Relaxed point defects in AgCuHgSnTe4 (I-4)

Each is one defect in a periodic cell, named by the atoms that it adds and removes. Nearby atoms may have rearranged, and its site needn't be the most stable one. Unless it was free, the lattice is the bulk crystal's, which may come from another functional.

One Ag vacancy (Ag11Cu12Hg12Sn12Te48, charge -1), relaxed in r2SCAN+rVV10:
95
Lattice="-9.5499 -9.5499 -6.2056 9.5499 -9.5499 -6.2056 6.3666 -6.3666 12.4113" pbc="T T T"
Te 1.577 -17.655 -11.154
Hg 0.092 -16.014 -9.409
Te 1.51 -14.235 -7.65
Te 1.534 -20.583 -7.636
Te -4.88 -14.161 -7.602
Cu -6.448 -12.638 -6.255
Cu 0.013 -19.088 -6.221
Ag 3.202 -15.881 -6.205
Cu 0.003 -12.74 -6.21
Cu 6.456 -12.656 -6.158
Te 7.979 -10.997 -4.96
Te 4.884 -20.636 -4.798
Te 1.499 -17.557 -4.808
Te -1.489 -14.272 -4.809
Te 4.933 -14.226 -4.815
Te -4.892 -11.202 -4.798
Te 1.491 -11.206 -4.808
Te -1.485 -7.899 -4.808
Te 4.895 -7.893 -4.796
Hg 9.464 -12.637 -3.206
Hg 3.181 -19.107 -3.102
Sn -0.003 -15.923 -3.107
Sn 6.37 -15.899 -3.09
Hg -3.197 -12.741 -3.114
Hg 3.199 -12.742 -3.109
Sn -0.002 -9.556 -3.108
Sn 6.402 -9.588 -3.147
Sn -6.392 -9.513 -3.136
Hg -3.186 -6.356 -3.102
Hg 3.203 -6.372 -3.102
Te -1.648 -17.408 -1.401
Te 4.713 -17.395 -1.397
Te 1.649 -14.429 -1.413
Te 8.057 -14.403 -1.433
Te -1.654 -11.041 -1.408
Te 4.73 -11.034 -1.419
Te -4.721 -8.07 -1.411
Te 1.646 -8.072 -1.406
Te 8.012 -8.063 -1.428
Te -1.659 -4.66 -1.415
Te 4.916 -23.878 -1.25
Cu 3.259 -22.356 -0.046
Ag 0.026 -19.109 -0.003
Ag 6.367 -19.108 0.009
Cu 3.17 -15.918 0.005
Cu 9.571 -15.899 0
Ag -0.008 -12.74 0.017
Ag 6.378 -12.737 -0.002
Ag 12.725 -12.73 -0.011
Cu -3.179 -9.552 0
Cu 3.196 -9.551 -0.008
Ag -0.001 -6.356 0.007
Ag 6.345 -6.353 -0.043
Te 4.665 -20.766 1.408
Te 1.672 -17.419 1.441
Te 8.075 -17.438 1.394
Te -1.703 -14.385 1.429
Te 4.666 -14.381 1.402
Te 11.074 -14.404 1.442
Te 1.71 -11.079 1.403
Te 8.081 -11.072 1.4
Te -1.703 -8.015 1.415
Te 4.67 -8.012 1.398
Te 1.7 -4.689 1.397
Sn 3.177 -19.105 3.093
Sn 9.558 -19.093 3.109
Hg 6.371 -15.921 3.095
Sn -3.222 -12.759 3.139
Sn 3.168 -12.748 3.117
Sn 9.567 -12.73 3.098
Hg -0.002 -9.562 3.115
Hg 6.359 -9.557 3.101
Sn 3.176 -6.352 3.091
Hg -0.102 -16.009 3.207
Hg 12.846 -15.838 3.202
Te 4.833 -17.619 4.793
Te 11.228 -17.623 4.801
Te 1.492 -14.205 4.814
Te 7.905 -14.212 4.795
Te -1.529 -11.263 4.8
Te 4.826 -11.253 4.805
Te 11.239 -11.287 4.815
Te 1.537 -7.848 4.798
Te 4.84 -4.895 4.804
Ag 3.169 -15.911 6.193
Ag 9.565 -15.92 6.2
Cu 6.376 -12.731 6.205
Ag 3.168 -9.56 6.232
Cu 6.369 -6.377 6.216
Cu -0.092 -12.796 6.283
Te 1.443 -11.23 7.604
Te 7.855 -11.194 7.622
Te 4.879 -7.911 7.627
Sn 6.4 -9.525 9.344
Te 7.801 -7.945 11.16
